Relaxed surfaces of Hf2GeAl5 (P4/mmm)

Miller indices refer to the conventional cell with roughly a = 3.9 Å, c = 9.0 Å. A slab's termination, or an adsorbate's site, needn't be the most stable one. Unless it was free, the lattice is the bulk crystal's, which may come from another functional.

A (112) slab (20 Al, 4 Ge and 8 Hf atoms), relaxed in r2SCAN:
32
Lattice="5.4998 0 0 0 10.5165 0 0 0 22.1007" pbc="T T F"
Ge 2.75 7.505 7.243
Al 2.75 2.482 7.285
Al 1.337 4.95 7.506
Al 4.163 4.95 7.506
Hf 0 2.322 7.569
Al 1.323 10.246 7.578
Al 4.177 10.246 7.578
Hf 0 7.549 7.651
Hf 2.75 0.946 9.765
Al 1.377 3.49 9.819
Al 4.123 3.49 9.819
Al 0 0.856 9.905
Ge 0 6.108 9.878
Hf 2.75 6.184 9.855
Al 1.38 8.854 9.926
Al 4.12 8.854 9.926
Al 1.37 2.113 12.174
Al 4.13 2.113 12.174
Hf 0 4.783 12.246
Ge 2.75 4.859 12.222
Al 2.75 10.11 12.196
Al 1.373 7.476 12.281
Al 4.127 7.476 12.281
Hf 0 10.02 12.336
Al 1.427 0.72 14.523
Al 4.073 0.72 14.523
Hf 2.75 3.417 14.45
Hf 2.75 8.645 14.532
Al 1.413 6.017 14.595
Al 4.087 6.017 14.595
Al 0 8.484 14.816
Ge 0 3.461 14.858

A (112) slab with F added as an adsorbate (40 Al, 1 F, 8 Ge and 16 Hf atoms), relaxed in r2SCAN with the first 32 atoms held:
65
Lattice="-10.9995 0 0 -5.4998 -10.5165 0 0 0 22.1007" pbc="T T F"
Al -13.749 -8.035 6.035
Al -8.25 -8.035 6.035
Ge -8.25 -3.012 5.993
Ge -2.75 -3.012 5.993
Hf -11 -8.195 6.319
Hf -5.5 -8.195 6.319
Al -12.337 -5.567 6.256
Al -9.663 -5.567 6.256
Al -6.837 -5.567 6.256
Al -4.163 -5.567 6.256
Al -9.677 -0.27 6.328
Al -6.823 -0.27 6.328
Al -4.177 -0.27 6.328
Al -1.323 -0.27 6.328
Hf -11 -2.967 6.401
Hf -5.5 -2.967 6.401
Hf -13.749 -9.571 8.515
Hf -8.25 -9.571 8.515
Al -12.376 -7.026 8.569
Al -9.623 -7.026 8.569
Al -6.877 -7.026 8.569
Al -4.123 -7.026 8.569
Ge -11 -4.409 8.628
Ge -5.5 -4.409 8.628
Hf -8.25 -4.333 8.605
Hf -2.75 -4.333 8.605
Al -11 -9.66 8.655
Al -5.5 -9.66 8.655
Al -9.619 -1.663 8.676
Al -6.88 -1.663 8.676
Al -4.12 -1.663 8.676
Al -1.38 -1.663 8.676
Al -15.133 -8.407 10.913
Al -12.365 -8.407 10.913
Al -9.624 -8.403 10.875
Al -6.875 -8.403 10.875
Al -8.25 -0.407 10.943
Ge -13.749 -5.672 10.968
Hf -11.002 -5.747 10.982
Ge -8.25 -5.697 10.95
Hf -5.497 -5.747 10.982
Al -12.387 -3.069 11.01
Al -9.611 -3.071 11.002
Al -6.888 -3.071 11.002
Al -4.113 -3.069 11.01
Al -2.75 -0.459 10.975
Hf -11.002 -0.511 11.141
Hf -5.498 -0.511 11.141
Al -9.581 -9.657 13.21
Al -6.918 -9.657 13.21
Hf -13.749 -7.121 13.198
Hf -8.25 -7.105 13.184
Al -15.069 -9.766 13.276
Al -12.429 -9.766 13.276
Al -12.427 -4.595 13.348
Al -4.072 -4.595 13.348
Hf -8.25 -1.897 13.263
Al -9.575 -4.578 13.354
Al -6.924 -4.578 13.354
Al -10.985 -2.316 13.365
Al -5.514 -2.316 13.365
Hf -2.75 -1.854 13.55
Ge -11 -7.053 13.613
Ge -5.499 -7.053 13.613
F -2.75 -1.715 15.452

A (112) slab with F added as an adsorbate (40 Al, 1 F, 8 Ge and 16 Hf atoms), relaxed in r2SCAN with the first 32 atoms held:
65
Lattice="-10.9995 0 0 -5.4998 -10.5165 0 0 0 22.1007" pbc="T T F"
Al -13.749 -8.035 6.035
Al -8.25 -8.035 6.035
Ge -8.25 -3.012 5.993
Ge -2.75 -3.012 5.993
Hf -11 -8.195 6.319
Hf -5.5 -8.195 6.319
Al -12.337 -5.567 6.256
Al -9.663 -5.567 6.256
Al -6.837 -5.567 6.256
Al -4.163 -5.567 6.256
Al -9.677 -0.27 6.328
Al -6.823 -0.27 6.328
Al -4.177 -0.27 6.328
Al -1.323 -0.27 6.328
Hf -11 -2.967 6.401
Hf -5.5 -2.967 6.401
Hf -13.749 -9.571 8.515
Hf -8.25 -9.571 8.515
Al -12.376 -7.026 8.569
Al -9.623 -7.026 8.569
Al -6.877 -7.026 8.569
Al -4.123 -7.026 8.569
Ge -11 -4.409 8.628
Ge -5.5 -4.409 8.628
Hf -8.25 -4.333 8.605
Hf -2.75 -4.333 8.605
Al -11 -9.66 8.655
Al -5.5 -9.66 8.655
Al -9.619 -1.663 8.676
Al -6.88 -1.663 8.676
Al -4.12 -1.663 8.676
Al -1.38 -1.663 8.676
Al -9.608 -8.379 10.844
Al -15.111 -8.409 10.912
Al -12.343 -8.418 10.936
Al -6.854 -8.421 10.923
Ge -8.268 -5.688 10.946
Al -8.228 -0.419 10.944
Al -2.727 -0.44 10.945
Hf -5.516 -5.756 10.959
Ge -13.766 -5.662 10.972
Hf -11.014 -5.733 10.99
Al -9.632 -3.051 11.026
Al -6.888 -3.065 11.02
Al -12.386 -3.035 11.032
Al -4.148 -3.064 11.054
Hf -10.982 -0.501 11.097
Hf -5.47 -0.519 11.144
Al -9.58 -9.595 13.156
Hf -13.733 -7.113 13.201
Hf -8.244 -7.086 13.185
Al -15.068 -9.779 13.268
Al -12.414 -9.819 13.295
Al -6.926 -9.789 13.275
Al -4.126 -4.605 13.304
Al -12.448 -4.498 13.343
Al -9.597 -4.511 13.345
Al -6.9 -4.523 13.343
Hf -8.268 -1.891 13.278
Hf -2.819 -1.841 13.37
Al -11.036 -2.07 13.533
Ge -5.494 -7.075 13.584
Ge -10.992 -6.993 13.635
Al -5.556 -2.173 13.597
F -4.266 -1.707 14.892
